Relaxed structures: F-43m CdTe(110) on Fm-3m Na2O(110)

2 cells of CdTe(110) on 3 of Na2O(110), with [001] along [1-1-2]; the film is strained by +2.5% and +2.5% in the plane and −2.1% along its normal. The learned potential PET-MAD placed the film on the substrate, for up to three pairs of terminations. DFT then relaxed up to 6 Å on each side of the interface, with the rest of the substrate held and the rest of the film rigid, and the same atoms of each slab alone.

The interface (20 Cd, 60 Na, 30 O and 20 Te atoms), relaxed in r2SCAN+rVV10:
130
Lattice="3.8615 5.461 0 -7.723 5.461 0 0 0 53.76" pbc="T T F"
Na 0.003 1.464 6.861
Na -3.86 3.99 6.864
Na 0.002 3.99 6.864
Na -3.859 6.925 6.861
Na 0.003 6.925 6.861
Na -3.86 9.451 6.864
O -1.929 2.729 7.016
O -5.791 8.19 7.016
O -1.929 8.19 7.016
O 0 -0.001 8.752
Na -5.792 4.098 8.836
Na -1.931 4.098 8.836
Na 1.931 4.098 8.836
O -3.861 5.46 8.752
O 0 5.46 8.752
Na -5.791 6.821 8.837
Na -1.93 6.821 8.837
Na 1.932 6.821 8.837
Na 0 1.367 10.747
Na -3.862 4.093 10.747
Na 0 4.093 10.747
Na -3.861 6.829 10.747
Na 0 6.829 10.747
Na -3.862 9.554 10.747
O -1.929 2.73 10.765
O -5.791 8.191 10.765
O -1.929 8.191 10.765
O 0 0 12.667
Na -1.931 1.365 12.667
Na -5.792 4.096 12.667
Na -1.931 4.096 12.667
Na 1.931 4.096 12.667
O -3.861 5.461 12.667
O 0 5.461 12.667
Na -5.792 6.826 12.667
Na -1.931 6.826 12.667
Na 0 1.365 14.597
O -1.931 2.73 14.597
O 1.931 2.73 14.597
Na -3.861 4.096 14.597
Na 0 4.096 14.597
Na -3.861 6.826 14.597
Na 0 6.826 14.597
O -1.931 8.191 14.597
Na -3.861 9.557 14.597
O 0 0 16.528
Na -1.931 1.365 16.528
Na -5.792 4.096 16.528
Na -1.931 4.096 16.528
Na 1.931 4.096 16.528
O -3.861 5.461 16.528
O 0 5.461 16.528
Na -5.792 6.826 16.528
Na -1.931 6.826 16.528
Na 0 1.365 18.459
O -1.931 2.73 18.459
O 1.931 2.73 18.459
Na -3.861 4.096 18.459
Na 0 4.096 18.459
Na -3.861 6.826 18.459
Na 0 6.826 18.459
O -1.931 8.191 18.459
Na -3.861 9.557 18.459
O 0.014 0.033 20.342
Na -5.758 4.076 20.334
Na 1.973 4.108 20.409
O 0.009 5.441 20.4
O -3.885 5.462 20.435
Na -5.786 6.837 20.381
Na -1.915 6.788 20.368
Na 1.918 6.811 20.355
Na -2.011 4.094 20.483
Na -0.037 1.462 22.212
O -1.885 8.116 22.199
O 1.966 2.8 22.283
Na -0.055 4.048 22.328
Na 0.107 6.816 22.311
Na -3.882 6.927 22.295
Na -3.6 9.636 22.311
O -2.016 2.801 22.497
Na -4.088 4.153 22.52
O 0.089 0.201 23.985
Na 2.123 4.318 23.976
Na -1.793 6.877 24.031
O -0.023 5.258 24.206
Na -5.879 7.004 24.208
Na -2.148 4.205 24.404
Na -1.734 1.382 24.549
O -3.855 5.814 24.46
Na -6.209 4.547 25.283
Cd 0.192 4.965 26.358
Cd -3.616 6.651 26.444
Te -0.873 7.562 26.679
Te 2.719 3.848 26.916
Te -0.948 3.16 28.515
Cd -0.116 0.385 28.665
Te -4.931 5.758 28.77
Cd -3.706 3.247 29.018
Te 2.813 4.431 30.986
Cd -0.051 4.474 30.986
Cd -3.913 7.204 30.986
Te -1.049 7.161 30.986
Cd -0.051 0.378 33.245
Cd -3.913 3.108 33.245
Te -1.049 3.065 33.245
Te -4.91 5.796 33.245
Te 2.813 4.431 35.504
Cd -0.051 4.474 35.505
Cd -3.913 7.204 35.505
Te -1.049 7.161 35.504
Cd -0.051 0.378 37.764
Cd -3.913 3.108 37.764
Te -1.049 3.065 37.764
Te -4.91 5.796 37.764
Te 2.813 4.431 40.023
Cd -0.051 4.474 40.023
Cd -3.913 7.204 40.023
Te -1.049 7.161 40.023
Cd -0.051 0.378 42.283
Cd -3.913 3.108 42.283
Te -1.049 3.065 42.282
Te -4.91 5.796 42.282
Te 2.797 4.399 44.518
Te -1.065 7.129 44.518
Cd -0.068 4.442 44.607
Cd -3.929 7.172 44.607
Cd 0.235 0.766 46.176
Cd -3.626 3.497 46.176
Te -0.967 3.165 46.948
Te -4.828 5.896 46.948

The strained slab of F-43m CdTe(110) alone (20 Cd and 20 Te atoms), relaxed in r2SCAN+rVV10:
40
Lattice="3.8615 5.461 0 -7.723 5.461 0 0 0 34.56" pbc="T T F"
Te 2.882 4.53 6.969
Te -0.976 7.262 6.968
Cd 0.223 4.862 7.739
Cd -3.636 7.593 7.739
Cd -0.077 0.346 9.307
Cd -3.941 3.077 9.307
Te -1.077 3.031 9.397
Te -4.938 5.763 9.397
Te 2.802 4.43 11.63
Cd -0.062 4.473 11.63
Cd -3.924 7.204 11.63
Te -1.06 7.161 11.63
Cd -0.062 0.377 13.889
Cd -3.924 3.108 13.889
Te -1.06 3.065 13.889
Te -4.921 5.795 13.889
Te 2.802 4.43 16.148
Cd -0.062 4.473 16.149
Cd -3.924 7.204 16.149
Te -1.06 7.161 16.148
Cd -0.062 0.377 18.408
Cd -3.924 3.108 18.408
Te -1.06 3.065 18.408
Te -4.921 5.795 18.408
Te 2.802 4.43 20.667
Cd -0.062 4.473 20.668
Cd -3.924 7.204 20.668
Te -1.06 7.161 20.667
Cd -0.062 0.377 22.927
Cd -3.924 3.108 22.927
Te -1.06 3.065 22.926
Te -4.921 5.795 22.926
Te 2.786 4.398 25.162
Te -1.076 7.129 25.162
Cd -0.078 4.441 25.251
Cd -3.94 7.172 25.251
Cd 0.224 0.765 26.82
Cd -3.637 3.496 26.82
Te -0.978 3.165 27.592
Te -4.839 5.895 27.592
